Relaxed structures from a DFT study of RuCl(CO)3 adsorbed on Al-terminated RuAl(100)

They can include metastable forms and reference structures, such as a clean host or a free molecule. Learned potentials proposed many of the starting structures, and made any amorphous part.

A slab (Al48C3ClO3Ru37), relaxed in rev-vdW-DF2 with the first 48 atoms held:
92
Lattice="10.7907 0 0 -4.1503 9.9606 0 0 0 27.5" pbc="T T F"
Al 0 0 6
Al 4.15 0.83 6
Al 8.3 1.66 6
Al 1.66 2.49 6
Al 5.81 3.32 6
Al -0.83 4.15 6
Al 3.32 4.98 6
Al 7.471 5.81 6
Al 0.83 6.64 6
Al 4.98 7.471 6
Al -1.66 8.3 6
Al 2.49 9.131 6
Ru 2.075 0.415 7.496
Ru 6.225 1.245 7.496
Ru -0.415 2.075 7.496
Ru 3.735 2.905 7.496
Ru 7.886 3.735 7.496
Ru 1.245 4.565 7.496
Ru 5.395 5.395 7.496
Ru -1.245 6.225 7.496
Ru 2.905 7.056 7.496
Ru 7.055 7.886 7.496
Ru 0.415 8.716 7.496
Ru 4.565 9.546 7.496
Al 0 0 8.993
Al 4.15 0.83 8.993
Al 8.3 1.66 8.993
Al 1.66 2.49 8.993
Al 5.81 3.32 8.993
Al -0.83 4.15 8.993
Al 3.32 4.98 8.993
Al 7.471 5.81 8.993
Al 0.83 6.64 8.993
Al 4.98 7.471 8.993
Al -1.66 8.3 8.993
Al 2.49 9.131 8.993
Ru 2.075 0.415 10.489
Ru 6.225 1.245 10.489
Ru -0.415 2.075 10.489
Ru 3.735 2.905 10.489
Ru 7.886 3.735 10.489
Ru 1.245 4.565 10.489
Ru 5.395 5.395 10.489
Ru -1.245 6.225 10.489
Ru 2.905 7.056 10.489
Ru 7.055 7.886 10.489
Ru 0.415 8.716 10.489
Ru 4.565 9.546 10.489
Al 10.784 0.009 11.979
Al 4.157 0.827 11.973
Al 8.304 1.676 11.982
Al 1.658 2.497 11.976
Al 5.817 3.314 11.986
Al -0.835 4.13 11.982
Al 3.31 4.987 11.975
Al 7.473 5.803 11.979
Al 0.846 6.646 11.98
Al 4.973 7.466 11.983
Al -1.65 8.299 11.976
Al 2.475 9.128 11.981
Ru 2.074 0.412 13.487
Ru 6.219 1.266 13.534
Ru 3.754 2.912 13.527
Ru 1.242 4.56 13.536
Ru 5.397 5.375 13.495
Ru -1.242 6.219 13.489
Ru 7.061 7.888 13.46
Ru 4.557 9.545 13.497
Ru -0.406 2.053 13.57
Ru 7.861 3.756 13.563
Ru 2.928 7.067 13.567
Ru 0.394 8.711 13.557
Al 4.134 0.833 14.795
Al 8.295 1.66 14.799
Al 1.686 2.472 14.799
Al -0.852 4.155 14.803
Al 3.337 4.982 14.798
Al 0.822 6.636 14.801
Al 2.49 9.154 14.801
Al 7.45 5.848 14.883
Al 5.036 7.46 14.882
Al -1.695 8.289 14.896
Al 6.639 9.914 14.889
Al 5.81 3.331 15.01
Ru 7.057 7.882 16.526
Cl 5.751 3.355 17.198
C -3.116 9.492 17.347
C -2.667 6.525 17.355
C 5.392 7.613 17.448
O 1.45 0.457 17.92
O -1.985 5.787 17.944
O 4.469 7.481 18.143

A slab (Al48C3ClO3Ru37), relaxed in rev-vdW-DF2 with the first 48 atoms held:
92
Lattice="10.7907 0 0 -4.1503 9.9606 0 0 0 27.5" pbc="T T F"
Al 0 0 6
Al 4.15 0.83 6
Al 8.3 1.66 6
Al 1.66 2.49 6
Al 5.81 3.32 6
Al -0.83 4.15 6
Al 3.32 4.98 6
Al 7.471 5.81 6
Al 0.83 6.64 6
Al 4.98 7.471 6
Al -1.66 8.3 6
Al 2.49 9.131 6
Ru 2.075 0.415 7.496
Ru 6.225 1.245 7.496
Ru -0.415 2.075 7.496
Ru 3.735 2.905 7.496
Ru 7.886 3.735 7.496
Ru 1.245 4.565 7.496
Ru 5.395 5.395 7.496
Ru -1.245 6.225 7.496
Ru 2.905 7.056 7.496
Ru 7.055 7.886 7.496
Ru 0.415 8.716 7.496
Ru 4.565 9.546 7.496
Al 0 0 8.993
Al 4.15 0.83 8.993
Al 8.3 1.66 8.993
Al 1.66 2.49 8.993
Al 5.81 3.32 8.993
Al -0.83 4.15 8.993
Al 3.32 4.98 8.993
Al 7.471 5.81 8.993
Al 0.83 6.64 8.993
Al 4.98 7.471 8.993
Al -1.66 8.3 8.993
Al 2.49 9.131 8.993
Ru 2.075 0.415 10.489
Ru 6.225 1.245 10.489
Ru -0.415 2.075 10.489
Ru 3.735 2.905 10.489
Ru 7.886 3.735 10.489
Ru 1.245 4.565 10.489
Ru 5.395 5.395 10.489
Ru -1.245 6.225 10.489
Ru 2.905 7.056 10.489
Ru 7.055 7.886 10.489
Ru 0.415 8.716 10.489
Ru 4.565 9.546 10.489
Al 10.777 0.004 11.985
Al 4.16 0.814 11.988
Al 8.304 1.643 11.975
Al 1.649 2.497 11.965
Al 5.798 3.318 11.972
Al -0.832 4.16 11.978
Al 3.329 4.962 11.975
Al 7.484 5.813 11.979
Al 0.841 6.652 11.974
Al 4.999 7.471 11.962
Al -1.658 8.316 11.98
Al 2.473 9.135 11.98
Ru 2.071 0.45 13.497
Ru 6.209 1.232 13.539
Ru 3.735 2.882 13.53
Ru 7.885 3.732 13.483
Ru 1.214 4.548 13.534
Ru -1.188 6.298 13.534
Ru 2.948 7.047 13.466
Ru 7.054 7.851 13.539
Ru 4.546 9.534 13.549
Ru -0.437 2.102 13.568
Ru 5.429 5.393 13.559
Ru 0.398 8.711 13.574
Al 10.789 0 14.771
Al 8.267 1.666 14.799
Al 1.658 2.495 14.804
Al 5.821 3.302 14.788
Al 3.326 4.962 14.763
Al 1.003 6.572 14.839
Al 4.983 7.464 14.812
Al 2.449 9.094 14.831
Al 4.134 0.829 14.949
Al -0.913 4.192 14.9
Al 7.54 5.749 14.895
Al -1.774 8.427 14.858
C -1.022 6.582 15.612
O -1.721 5.53 16.24
Ru 0.078 8.041 16.602
Cl 4.065 0.612 17.215
C 1.838 7.865 17.358
O 2.819 7.568 17.909
C -0.731 7.42 18.196
O -1.218 6.998 19.152

A slab (Al48C3ClO3Ru37), relaxed in rev-vdW-DF2 with the first 48 atoms held:
92
Lattice="10.7907 0 0 -4.1503 9.9606 0 0 0 27.5" pbc="T T F"
Al 0 0 6
Al 4.15 0.83 6
Al 8.3 1.66 6
Al 1.66 2.49 6
Al 5.81 3.32 6
Al -0.83 4.15 6
Al 3.32 4.98 6
Al 7.471 5.81 6
Al 0.83 6.64 6
Al 4.98 7.471 6
Al -1.66 8.3 6
Al 2.49 9.131 6
Ru 2.075 0.415 7.496
Ru 6.225 1.245 7.496
Ru -0.415 2.075 7.496
Ru 3.735 2.905 7.496
Ru 7.886 3.735 7.496
Ru 1.245 4.565 7.496
Ru 5.395 5.395 7.496
Ru -1.245 6.225 7.496
Ru 2.905 7.056 7.496
Ru 7.055 7.886 7.496
Ru 0.415 8.716 7.496
Ru 4.565 9.546 7.496
Al 0 0 8.993
Al 4.15 0.83 8.993
Al 8.3 1.66 8.993
Al 1.66 2.49 8.993
Al 5.81 3.32 8.993
Al -0.83 4.15 8.993
Al 3.32 4.98 8.993
Al 7.471 5.81 8.993
Al 0.83 6.64 8.993
Al 4.98 7.471 8.993
Al -1.66 8.3 8.993
Al 2.49 9.131 8.993
Ru 2.075 0.415 10.489
Ru 6.225 1.245 10.489
Ru -0.415 2.075 10.489
Ru 3.735 2.905 10.489
Ru 7.886 3.735 10.489
Ru 1.245 4.565 10.489
Ru 5.395 5.395 10.489
Ru -1.245 6.225 10.489
Ru 2.905 7.056 10.489
Ru 7.055 7.886 10.489
Ru 0.415 8.716 10.489
Ru 4.565 9.546 10.489
Al -0.002 0.004 11.963
Al 4.147 0.835 11.965
Al 8.305 1.664 11.968
Al 1.662 2.499 11.973
Al 5.81 3.331 11.986
Al -0.824 4.157 11.98
Al 3.327 4.979 11.986
Al 7.462 5.804 11.987
Al 0.815 6.631 11.973
Al 4.982 7.456 11.978
Al -1.655 8.295 11.966
Al 2.491 9.131 11.961
Ru 2.072 0.416 13.513
Ru 6.226 1.24 13.504
Ru -0.407 2.076 13.528
Ru 3.742 2.914 13.532
Ru 7.88 3.738 13.533
Ru 2.896 7.058 13.496
Ru 7.056 7.887 13.495
Ru 0.409 8.715 13.52
Ru 4.568 9.54 13.519
Ru 1.255 4.572 13.555
Ru 5.396 5.378 13.593
Ru -1.263 6.225 13.555
Al 4.15 0.838 14.775
Al 8.3 1.659 14.775
Al 1.678 2.491 14.799
Al -0.839 4.146 14.802
Al 0.832 6.649 14.798
Al 4.975 7.48 14.812
Al -1.677 8.306 14.795
Al 2.491 9.128 14.778
Al 6.642 9.948 14.786
Al 5.825 3.258 14.889
Al 3.325 4.997 14.872
Al 7.451 5.824 14.871
Ru 5.301 5.738 16.813
Cl 5.836 3.268 17.177
C 4.902 7.462 17.374
C 3.609 5.216 17.579
C 7.041 5.986 17.607
O 4.657 8.483 17.873
O 2.666 4.909 18.183
O 8.018 6.126 18.218

A slab (Al48C3ClO3Ru37), relaxed in rev-vdW-DF2 with the first 48 atoms held:
92
Lattice="10.7907 0 0 -4.1503 9.9606 0 0 0 27.5" pbc="T T F"
Al 0 0 6
Al 4.15 0.83 6
Al 8.3 1.66 6
Al 1.66 2.49 6
Al 5.81 3.32 6
Al -0.83 4.15 6
Al 3.32 4.98 6
Al 7.471 5.81 6
Al 0.83 6.64 6
Al 4.98 7.471 6
Al -1.66 8.3 6
Al 2.49 9.131 6
Ru 2.075 0.415 7.496
Ru 6.225 1.245 7.496
Ru -0.415 2.075 7.496
Ru 3.735 2.905 7.496
Ru 7.886 3.735 7.496
Ru 1.245 4.565 7.496
Ru 5.395 5.395 7.496
Ru -1.245 6.225 7.496
Ru 2.905 7.056 7.496
Ru 7.055 7.886 7.496
Ru 0.415 8.716 7.496
Ru 4.565 9.546 7.496
Al 0 0 8.993
Al 4.15 0.83 8.993
Al 8.3 1.66 8.993
Al 1.66 2.49 8.993
Al 5.81 3.32 8.993
Al -0.83 4.15 8.993
Al 3.32 4.98 8.993
Al 7.471 5.81 8.993
Al 0.83 6.64 8.993
Al 4.98 7.471 8.993
Al -1.66 8.3 8.993
Al 2.49 9.131 8.993
Ru 2.075 0.415 10.489
Ru 6.225 1.245 10.489
Ru -0.415 2.075 10.489
Ru 3.735 2.905 10.489
Ru 7.886 3.735 10.489
Ru 1.245 4.565 10.489
Ru 5.395 5.395 10.489
Ru -1.245 6.225 10.489
Ru 2.905 7.056 10.489
Ru 7.055 7.886 10.489
Ru 0.415 8.716 10.489
Ru 4.565 9.546 10.489
Al -0.833 4.17 11.948
Al 4.135 0.831 11.983
Al 8.284 1.645 11.966
Al 1.677 2.475 11.984
Al 5.801 3.313 11.972
Al 3.319 4.984 11.976
Al 7.463 5.829 11.968
Al 0.848 6.633 11.972
Al 5.005 7.469 11.993
Al -1.675 8.311 11.991
Al 2.497 9.129 11.967
Al -4.141 9.958 11.987
Ru -0.418 2.128 13.466
Ru 3.723 2.894 13.537
Ru 7.876 3.718 13.497
Ru 1.25 4.553 13.519
Ru 5.401 5.403 13.524
Ru -1.252 6.222 13.52
Ru 0.438 8.707 13.483
Ru 4.561 9.523 13.516
Ru 2.062 0.408 13.569
Ru 6.199 1.236 13.552
Ru 2.947 7.061 13.57
Ru 7.08 7.948 13.637
Al 10.688 0.192 14.834
Al 4.098 0.795 14.848
Al 8.302 1.647 14.763
Al 5.789 3.327 14.793
Al -0.833 4.156 14.779
Al 3.327 4.961 14.794
Al 7.473 5.755 14.77
Al 0.846 6.63 14.771
Al 2.493 9.132 14.808
Al 1.647 2.502 14.932
Al -1.541 8.227 14.881
Al 5.011 7.434 14.966
C 7.114 8.352 15.745
O 6.195 7.644 16.431
Ru -2.4 9.772 16.605
Cl 1.592 2.362 17.194
C -0.641 9.532 17.355
O 0.324 9.182 17.904
C -3.193 9.265 18.249
O -3.663 8.928 19.245

A slab (Al48C3ClO3Ru37), relaxed in rev-vdW-DF2 with the first 48 atoms held:
92
Lattice="10.7907 0 0 -4.1503 9.9606 0 0 0 27.5" pbc="T T F"
Al 0 0 6
Al 4.15 0.83 6
Al 8.3 1.66 6
Al 1.66 2.49 6
Al 5.81 3.32 6
Al -0.83 4.15 6
Al 3.32 4.98 6
Al 7.471 5.81 6
Al 0.83 6.64 6
Al 4.98 7.471 6
Al -1.66 8.3 6
Al 2.49 9.131 6
Ru 2.075 0.415 7.496
Ru 6.225 1.245 7.496
Ru -0.415 2.075 7.496
Ru 3.735 2.905 7.496
Ru 7.886 3.735 7.496
Ru 1.245 4.565 7.496
Ru 5.395 5.395 7.496
Ru -1.245 6.225 7.496
Ru 2.905 7.056 7.496
Ru 7.055 7.886 7.496
Ru 0.415 8.716 7.496
Ru 4.565 9.546 7.496
Al 0 0 8.993
Al 4.15 0.83 8.993
Al 8.3 1.66 8.993
Al 1.66 2.49 8.993
Al 5.81 3.32 8.993
Al -0.83 4.15 8.993
Al 3.32 4.98 8.993
Al 7.471 5.81 8.993
Al 0.83 6.64 8.993
Al 4.98 7.471 8.993
Al -1.66 8.3 8.993
Al 2.49 9.131 8.993
Ru 2.075 0.415 10.489
Ru 6.225 1.245 10.489
Ru -0.415 2.075 10.489
Ru 3.735 2.905 10.489
Ru 7.886 3.735 10.489
Ru 1.245 4.565 10.489
Ru 5.395 5.395 10.489
Ru -1.245 6.225 10.489
Ru 2.905 7.056 10.489
Ru 7.055 7.886 10.489
Ru 0.415 8.716 10.489
Ru 4.565 9.546 10.489
Al 3.359 4.981 11.947
Al 0.821 6.658 11.949
Al 4.143 0.834 11.97
Al 8.3 1.678 11.997
Al 1.637 2.465 11.976
Al 5.818 3.32 11.975
Al -0.838 4.134 11.98
Al 7.472 5.793 11.998
Al 4.996 7.473 11.971
Al -1.675 8.31 11.974
Al 2.494 9.139 11.964
Al -4.144 9.955 12.002
Ru 1.304 4.585 13.425
Ru 6.219 1.256 13.535
Ru 3.689 2.895 13.526
Ru 5.413 5.39 13.533
Ru -1.258 6.236 13.504
Ru 2.91 7.054 13.499
Ru 0.417 8.725 13.506
Ru 4.577 9.538 13.512
Ru 2.057 0.414 13.551
Ru -0.444 2.061 13.563
Ru 7.056 7.866 13.583
Ru 7.951 3.725 13.656
Al 4.131 0.825 14.797
Al 1.586 2.504 14.846
Al 5.739 3.313 14.769
Al -0.62 4.274 14.795
Al 3.331 4.989 14.784
Al 0.83 6.644 14.756
Al 4.968 7.469 14.796
Al -1.65 8.298 14.799
Al 2.5 9.124 14.777
Al 8.239 1.55 14.921
Al 7.449 5.809 14.97
Al 6.631 9.946 14.957
C 8.364 3.698 15.742
O 7.713 4.631 16.444
Ru -0.875 2.551 16.576
Cl 10.723 0.129 17.213
C 0.641 3.468 17.32
O 1.39 4.164 17.88
C 8.919 2.696 18.183
O 8.308 2.821 19.153
